Relaxed structures: amorphous Al43B23P22Si12 oxide

A learned potential made each cell by melting and quenching, and DFT then relaxed it at 0 K.

A cell of the glass, with its volume free (Al16B8O64P8Si4), relaxed in r2SCAN+rVV10:
100
Lattice="10.8299 0 0 0 10.8299 0 0 0 10.8299" pbc="T T T"
O 3.452 5.895 0.044
O 2.618 3.087 0.531
O 5.927 4.611 0.486
Al 6.329 9.336 0.691
O 10.513 9.825 0.737
O 9.249 1.112 0.763
O 8.508 3.799 0.75
O 1.73 8.114 0.772
B 4.837 0.801 0.918
Si 0.114 8.193 0.868
Al 4.985 5.95 0.953
O 5.903 7.617 1.159
O 5.111 10.383 1.316
B 3.457 2.784 1.518
O 7.822 9.634 1.454
Si 9.007 2.531 1.618
O 4.058 1.598 1.78
Al 9.22 10.472 1.822
O 10.492 2.791 2.155
O 10.2 7.647 2.198
O 3.74 3.859 2.391
B 5.881 7.255 2.51
O 7.878 2.205 2.735
O 5.119 6.193 2.719
O 9.952 0.242 3.344
Al 0.208 1.733 3.389
O 6.617 7.976 3.426
O 1.806 1.156 3.533
Al 10.29 6.674 3.632
P 4.158 3.791 3.884
O 5.662 3.719 4.024
O 10.364 4.972 4.034
B 2.981 1.273 4.139
Al 7.145 2.786 4.198
O 0.995 7.289 4.155
O 3.528 2.521 4.485
O 3.524 5.011 4.488
O 8.715 7.024 4.505
O 3.724 0.226 4.614
P 7.607 8.035 4.581
B 1.352 8.479 4.578
O 2.673 8.851 4.637
O 8.156 9.434 4.633
O 10.576 2.575 4.841
B 3.654 9.743 4.84
Al 9.649 10.302 4.886
O 8.382 3.785 4.956
P 9.9 3.931 5.064
O 0.399 9.362 5.138
O 6.585 1.449 5.263
O 4.857 9.219 5.366
O 6.739 7.77 5.875
Al 3.162 5.648 6.052
O 4.426 6.864 6.239
P 5.25 8.103 6.342
O 9.775 0.003 6.512
O 10.345 4.372 6.451
O 1.713 6.599 6.538
P 6.646 1.267 6.766
O 2.945 4.209 6.895
Al 0.336 9.913 6.862
O 7.779 2.254 7.186
O 7.043 10.669 7.162
O 1.801 10.634 7.385
O 5.377 1.615 7.54
O 6.84 5.352 7.515
O 1.856 2.253 7.737
O 0.235 8.332 7.703
O 5.261 8.696 7.72
P 1.081 7.003 7.833
B 2.611 3.529 8.013
Al 10.78 4.33 8.138
O 8.147 7.428 8.233
O 10.695 6.142 8.261
P 1.865 0.894 8.474
P 7.162 6.28 8.596
Si 8.319 2.444 8.713
Al 7.728 10.175 8.71
O 9.672 3.253 8.868
O 1.575 4.309 8.915
O 2.113 7.194 8.893
O 3.746 3.399 8.988
Al 9.669 7.83 8.97
Al 4.593 1.835 9.129
O 3.172 0.746 9.208
O 8.476 0.913 9.247
B 5.414 8.35 9.2
O 9.324 9.559 9.158
O 5.914 6.957 9.26
O 0.63 0.718 9.371
O 7.082 3.126 9.5
O 6.499 9.321 9.697
O 7.885 5.606 9.837
O 4.267 8.49 9.965
Al 9.97 0.143 10.149
Al 2.814 4.34 10.21
Al 2.879 7.59 10.428
O 10.327 7.392 10.462
O 5.33 1.374 10.603
Si 7.31 4.273 10.62

A cell of the glass, with its volume free (Al15B9O64P8Si4), relaxed in r2SCAN+rVV10:
100
Lattice="10.8859 0 0 0 10.8859 0 0 0 10.8859" pbc="T T T"
O 5.823 4.732 0.031
O 3.35 0.347 0.112
O 7.721 7.521 0.192
O 6.48 0.199 0.32
O 1.91 9.218 0.435
P 3.387 9.763 0.504
O 2.137 2.717 0.652
O 3.665 6.63 0.709
O 7.327 3.096 0.942
B 6.819 4.428 0.943
O 8.082 9.598 1.535
P 7.521 8.091 1.574
P 7.103 10.819 1.644
O 7.332 5.271 1.8
O 2.195 5.005 1.861
O 3.801 9.594 1.949
O 8.158 1.051 1.991
O 6.072 8.18 2.009
O 9.584 3.066 2.066
Si 2.222 3.378 2.063
P 3.16 6.193 2.062
P 8.115 2.596 2.176
O 8.389 7.471 2.652
O 2.369 7.272 2.762
O 6.184 10.657 2.829
O 3.559 2.991 2.873
O 4.324 5.763 2.927
B 10.579 2.553 2.969
O 0.917 3.07 2.975
Al 5.04 9.248 3.15
Al 8 5.887 3.281
O 7.468 2.961 3.463
O 10.143 1.549 3.748
O 1.219 0.196 3.964
B 10.755 0.323 4.042
O 9.347 5.182 4.122
B 4.049 2.953 4.164
O 0.105 7.876 4.194
Al 1.657 7.249 4.374
O 9.83 10.235 4.361
O 6.717 5.572 4.453
Al 5.013 5.969 4.525
O 5.04 7.894 4.493
O 4.992 3.85 4.574
O 4.046 10.101 4.631
Al 2.705 0.421 4.823
Al 6.764 3.726 4.93
O 3.548 1.997 5.006
O 1.77 5.616 5.131
Si 10.346 8.927 5.209
B 9.212 5.053 5.443
O 2.612 8.125 5.511
Si 4.081 8.715 5.622
O 6.616 2.273 5.959
O 8.192 4.302 6.029
O 4.067 5.799 6.06
O 9.296 7.959 6.077
O 0.451 9.533 6.283
P 2.637 5.325 6.36
O 9.986 5.653 6.412
O 2.235 0.7 6.523
O 2.549 3.856 6.723
B 9.993 6.984 6.751
Al 3.078 2.197 7.047
O 4.628 8.858 7.094
P 6.247 2.364 7.43
Al 1.138 10.559 7.416
O 4.748 2.067 7.594
O 2.131 6.096 7.626
Al 7.918 4.754 7.774
O 10.883 7.285 7.752
O 6.432 3.828 7.917
O 10.631 0.456 8.217
O 7.109 1.442 8.261
B 1.175 6.87 8.26
O 8.021 6.336 8.373
O 9.048 3.771 8.719
O 1.977 9.745 8.698
O 2.607 1.804 8.834
Al 5.096 9.033 8.793
O 6.972 9.189 8.948
B 10.243 3.656 9.043
O 5.165 10.82 8.988
O 5.485 7.186 9.247
Al 7.245 7.508 9.338
Al 6.966 0.044 9.38
O 0.549 3.529 9.393
O 1.454 7.319 9.534
P 10.203 0.098 9.647
Al 4.128 1.179 9.594
O 3.968 4.599 9.592
O 8.736 0.239 9.889
Si 1.264 8.908 9.853
O 10.587 9.476 9.951
Al 1.447 2.151 10.101
B 4.875 3.795 10.183
Al 4.597 6.101 10.229
O 5.019 2.502 10.31
O 4.184 8.937 10.402
O 0.161 1.002 10.564

A cell of the glass, with its volume free (Al16B8O66P8Si5), relaxed in r2SCAN+rVV10:
103
Lattice="11.4008 0 0 0 11.4008 0 0 0 11.4008" pbc="T T T"
O 4.7 9.473 0.221
Al 10.484 3.245 0.38
O 0.473 4.339 0.487
O 4.218 7.096 0.51
B 4.512 0.914 0.643
O 8.969 4.082 0.568
O 2.97 4.532 0.7
O 6.629 3.842 0.843
O 6.931 6.766 0.951
O 5.794 0.922 1.081
B 4.383 8.447 1.202
B 7.921 3.603 1.267
P 0.289 9.643 1.346
O 3.441 0.591 1.407
O 10.174 10.009 1.537
O 10.529 2.021 1.626
Al 3.73 5.731 1.632
O 0.485 8.235 1.919
O 3.177 8.929 1.932
O 1.125 10.614 2.165
P 6.23 6.912 2.3
O 5.431 8.257 2.256
Al 2.902 10.723 2.345
O 8.614 0.227 2.447
O 8.078 2.816 2.395
O 5.234 5.759 2.501
Si 9.311 1.788 2.609
O 2.467 6.347 2.805
P 9.271 10.309 2.79
Al 1.94 8.026 2.874
O 8.287 9.186 2.902
O 7.168 6.869 3.471
O 3.323 4.365 3.592
B 2.359 5.326 3.792
O 10.145 10.325 4.031
O 9.701 1.703 4.145
O 3.205 10.722 4.087
Al 8.19 8.03 4.241
O 5.931 3.676 4.292
O 1.838 8.685 4.481
O 1.412 5.419 4.712
Si 4.444 4.101 4.78
O 9.647 7.336 4.815
B 7.012 3.677 5.12
P 2.301 10.034 5.109
Al 8.55 1.258 5.352
O 1.092 10.932 5.359
O 7.411 11.278 5.375
O 4.592 5.575 5.515
O 7.635 2.647 5.648
O 7.449 4.957 5.612
O 7.416 8.791 5.584
Al 10.801 10.838 5.569
O 3.866 3.002 5.771
B 0.799 5.028 5.915
O 10.834 5.207 5.926
Si 10.127 6.636 6.157
P 7.051 10.096 6.292
O 9.813 0.628 6.41
O 2.944 9.775 6.445
O 5.576 10.025 6.622
O 1.474 4.613 6.972
O 10.446 9.779 6.974
P 7.644 5.35 7.09
Si 4.735 6.015 7.071
O 8.791 6.36 7.141
O 11.151 7.504 7.051
Al 4.346 2.826 7.411
O 4.173 7.452 7.383
Al 4.262 9.186 7.43
O 6.354 6.082 7.499
B 11.205 8.76 7.596
O 7.849 10.221 7.596
O 5.843 2.142 7.672
Al 9.334 11.109 7.845
O 4.106 4.739 7.902
O 7.915 4.194 8.014
Al 2.409 4.261 8.343
O 2.98 2.566 8.489
Al 7.258 2.605 8.46
O 8.539 1.36 8.59
O 0.52 9.048 8.668
O 4.346 9.667 9.12
O 10.262 11.22 9.399
O 1.789 0.153 9.51
Al 0.54 10.457 9.677
Al 2.786 1.454 9.908
O 1.888 4.818 9.889
Si 9.448 1.186 10.001
O 6.07 8.133 10.034
O 6.699 2.734 10.169
P 5.392 9.515 10.224
O 6.365 10.675 10.212
O 10.449 2.385 10.257
O 5.88 5.049 10.337
O 4.36 1.192 10.672
B 6.393 3.915 10.899
Al 6.626 0.925 10.967
O 1.951 2.563 11.006
Al 5.822 6.669 10.97
O 8.383 0.858 11.136
P 1.812 4.049 11.222
O 0.505 9.715 11.279

A cell of the glass, with its volume free (Al16B8O64P8Si4), relaxed in r2SCAN+rVV10:
100
Lattice="10.9739 0 0 0 10.9739 0 0 0 10.9739" pbc="T T T"
O 1.81 2.704 0.033
B 4.142 6.584 0.056
O 3.707 7.786 0.302
Al 3.045 0.294 0.561
O 10.848 0.744 0.666
O 0.09 9.253 0.915
O 4.245 5.546 1.049
Al 9.374 8.815 1.3
Al 1.665 2.76 1.762
O 3.447 10.065 1.843
O 6.172 1.22 1.936
Al 3.298 8.342 1.884
O 8.833 10.443 1.868
O 2.623 1.331 1.96
Al 9.989 0.91 2.197
O 4.965 3.585 2.27
O 2.528 4.215 2.276
O 9.349 7.469 2.319
O 6.454 9.376 2.272
P 3.946 4.735 2.36
O 9.394 4.772 2.429
O 8.728 2.099 2.465
O 0.117 2.611 2.513
O 1.917 7.501 2.476
Al 7.264 10.956 2.525
Si 5.514 2.206 2.999
O 4.608 7.846 2.959
Si 9.659 3.303 3.086
Si 9.669 6.177 3.216
Al 3.317 0.229 3.253
B 1.404 6.862 3.504
P 5.687 8.786 3.45
O 0.307 6.129 3.587
O 4.133 5.484 3.66
O 10.326 0.395 3.932
O 4.396 1.468 3.878
O 6.649 2.775 4.07
O 4.934 9.928 4.209
O 1.943 10.73 4.186
O 7.316 0.013 4.314
O 6.603 8.057 4.416
O 8.837 6.32 4.575
O 9.72 3.446 4.652
O 2.184 7.039 4.808
Si 0.686 0.392 4.938
Al 8.871 0.091 5.146
Al 8.1 7.685 5.249
Al 3.688 6.118 5.296
O 9.182 9.186 5.274
P 6.39 2.803 5.595
O 5.037 3.642 5.581
Al 5.804 10.775 5.607
O 0.236 7.968 5.681
B 1.596 7.984 5.675
B 10.485 9.119 5.721
O 1.039 1.688 5.788
O 0.08 10.297 6.047
O 2.953 4.687 6.086
O 6.028 1.47 6.184
O 9.007 1.317 6.292
Al 9.215 3.046 6.264
O 7.437 3.577 6.304
O 2.397 8.846 6.301
O 4.491 6.875 6.613
O 4.32 10.407 6.613
P 3.946 3.73 6.711
O 6.861 9.849 6.688
O 7.867 7.612 6.981
O 3.38 2.386 7.057
Al 1.845 1.56 7.31
P 3.158 9.781 7.319
O 9.802 3.979 7.561
P 7.3 8.828 7.724
O 2.208 10.87 7.77
O 4.747 4.28 7.875
Al 4.672 7.456 8.238
O 3.529 8.814 8.435
O 6.177 8.302 8.613
O 8.368 9.579 8.554
O 1.127 2.35 8.67
O 10.096 7.906 8.843
Al 9.541 4.423 9.16
O 2.433 4.398 9.349
B 9.488 9.116 9.344
Al 4.169 4.425 9.501
P 1.325 3.404 9.747
O 4.499 6.2 9.719
O 10.362 10.223 9.689
O 9.012 5.939 9.842
B 9.364 7.197 9.772
B 7.449 2.392 9.898
O 8.351 3.236 9.859
O 6.522 1.514 9.96
O 0.054 4.149 10.066
B 5.151 1.847 10.34
O 4.897 3.173 10.398
O 4.322 0.834 10.534
O 8.888 8.324 10.611
O 1.76 10.566 10.56
P 0.296 10.427 10.927

A cell of the glass, with its volume free (Al15B9O64P8Si4), relaxed in r2SCAN+rVV10:
100
Lattice="10.7962 0 0 0 10.7962 0 0 0 10.7962" pbc="T T T"
O 8.591 7.942 0
O 0.499 4.448 0.061
O 4.107 8.323 0.268
O 1.539 8.589 0.45
O 4.577 4.012 0.573
Al 7.963 4.37 1.15
Al 2.96 7.316 1.053
O 8.772 0.509 1.244
P 7.412 10.579 1.24
O 2.403 0.778 1.294
O 8.028 6.154 1.323
O 9.48 3.515 1.499
Al 0.56 3.687 1.697
Si 8.522 7.754 1.709
O 7.577 9.167 1.816
B 1.176 0.699 1.867
O 6.883 3.279 1.862
O 2.287 3.933 1.879
Si 3.72 4.577 1.861
O 10.132 8.039 1.926
Si 0.738 8.75 1.86
O 0.37 1.819 2.026
O 3.953 6.18 2.014
O 6.4 0.52 2.105
Al 9.346 1.887 2.159
O 0.638 10.295 2.252
O 1.875 7.769 2.645
Al 6.605 2.05 3.002
O 4.437 4.264 3.349
O 8.22 7.516 3.378
O 0.284 4.162 3.468
O 8.316 1.817 3.616
B 1.735 6.838 3.745
O 0.362 6.608 4.031
O 5.308 2.202 4.136
B 4.302 3.075 4.162
O 9.036 5.274 4.17
O 6.569 5.755 4.16
Al 4.558 6.002 4.192
O 2.713 6.236 4.336
P 10.603 5.202 4.422
P 7.897 6.409 4.357
O 4.88 7.712 4.543
O 10.188 0.12 4.738
O 3.128 3.015 4.841
O 4.02 9.951 4.821
O 1.7 10.376 4.862
Al 8.789 1.043 5.107
B 4.273 8.675 5.195
B 2.963 10.718 5.277
B 0.48 10.628 5.502
O 7.351 0.253 5.746
O 8.247 6.951 5.731
B 2.678 2.288 5.931
O 0.115 4.959 5.87
O 4.554 5.11 5.853
O 3.171 1.003 6.074
O 9.242 2.191 6.348
O 3.668 8.418 6.507
O 1.799 2.831 6.786
O 6.54 8.909 6.779
O 0.424 10.535 6.852
P 7.134 10.289 7.045
Al 7.412 7.429 7.159
Al 0.781 4.108 7.289
P 4.93 5.443 7.252
O 6.168 6.274 7.344
O 8.5 9.96 7.678
P 9.147 2.558 7.828
O 3.75 6.327 7.89
P 3.612 7.9 7.91
O 6.238 0.293 7.983
O 7.689 2.877 8.142
O 10.04 3.751 8.083
Al 10.08 10.608 8.117
O 5.127 4.261 8.188
O 2.271 8.21 8.516
O 1.527 4.99 8.607
O 8.352 7.049 8.573
O 9.617 1.391 8.706
O 4.749 8.438 8.77
Al 6.53 3.681 9.128
O 10.547 9.271 9.17
Al 9.674 7.803 9.452
O 1.677 0.204 9.647
Al 5.743 0.579 9.634
Al 1.456 9.292 9.627
O 0.085 6.623 9.761
O 5.586 2.391 9.952
P 1.121 5.514 9.982
B 4.969 7.927 10.142
O 4.22 0.092 10.201
O 3.178 2.443 10.241
O 7.458 4.707 10.196
O 5.952 7.057 10.242
Al 7.555 6.516 10.251
Si 2.861 0.856 10.513
B 4.394 2.958 10.542
O 6.946 10.536 10.581
O 2.343 6.109 10.687

A cell of the glass, with its volume free (Al16B8O66P8Si5), relaxed in r2SCAN+rVV10:
103
Lattice="10.9078 0 0 0 10.9078 0 0 0 10.9078" pbc="T T T"
B 4.248 7.003 0.019
O 3.721 5.797 0.113
O 9.535 6.635 0.088
Al 5.382 1.868 0.416
Si 9.086 3.546 0.531
O 10.677 3.681 0.46
Al 2.063 5.604 0.604
Al 9.63 0.668 0.686
O 6.045 3.385 0.773
O 6.779 5.924 0.944
O 0.852 6.781 0.941
O 4.172 7.965 0.923
Al 4.953 9.505 0.973
B 10.431 6.815 1.069
O 8.434 10.391 1.109
O 6.08 0.363 1.173
Si 6.729 4.489 1.688
O 3.59 10.367 1.72
O 8.333 4.005 1.879
O 6.434 9.077 1.909
P 7.15 10.43 1.925
O 10.307 1.492 2.085
O 4.247 1.883 2.094
O 1.847 1.193 2.185
O 2.179 4.815 2.197
P 3.322 0.771 2.405
O 9.87 6.992 2.39
P 0.438 0.741 2.927
O 0.242 10.201 2.877
O 6.049 4.519 3.145
O 7.383 0.057 3.328
P 2.228 5.006 3.685
P 9.567 7.462 3.791
O 8.685 8.684 3.782
O 3.403 0.438 4
O 2.132 6.52 4.068
O 3.595 4.541 4.219
O 0.619 1.406 4.287
O 2.199 9.184 4.312
O 1.112 4.243 4.373
Si 5.201 4.934 4.42
O 10.874 7.867 4.521
O 4.632 9.202 4.489
O 8.945 6.34 4.6
O 5.306 6.513 4.658
Al 8.156 10.105 4.679
P 3.401 9.999 4.791
Si 1.515 7.795 4.892
Al 0.819 2.77 5.324
Al 5.692 8.025 5.267
O 9.104 0.147 5.656
O 5.642 4.054 5.702
O 6.881 9.328 5.678
O 3.256 10.378 6.255
O 10.308 2.561 6.428
O 2.208 2.723 6.361
Al 8.914 6.182 6.383
O 1.812 7.82 6.436
O 9.938 4.87 6.818
O 7.222 5.888 6.813
Al 9.546 0.982 7.043
Si 6.316 4.525 7.111
O 9.313 7.67 7.119
O 5.635 8.087 7.085
B 6.359 9.375 7.051
B 2.647 3.503 7.342
B 10.117 3.665 7.327
O 5.423 10.592 7.39
O 2.149 4.757 7.595
B 3.956 10.466 7.557
O 7.214 3.422 7.79
O 10.748 0.128 8.001
O 5.234 5.23 8.094
Al 2.056 8.219 8.087
O 7.309 9.552 8.111
O 8.246 1.163 8.235
O 3.327 0.555 8.339
O 3.59 3.006 8.289
Al 5.971 6.771 8.287
O 3.666 9.137 8.282
Al 8.56 8.304 8.488
Al 6.724 0.299 8.609
O 10.208 3.319 8.64
B 2.055 5.438 8.791
O 2.172 6.749 8.929
O 1.148 9.3 9.097
P 3.108 1.816 9.163
P 10.82 10.17 9.249
Al 7.77 2.647 9.263
O 7.455 7.096 9.253
O 1.62 2.01 9.415
B 4.523 8.846 9.363
O 9.586 9.293 9.459
O 4.768 7.476 9.578
O 6.325 1.573 9.737
Al 0.54 3.33 9.851
O 1.652 4.714 9.938
O 5.105 9.801 10.091
O 8.257 4.298 10.186
O 10.887 0.113 10.525
O 3.822 1.756 10.474
Al 7.964 6.058 10.597
O 8.745 2.026 10.858
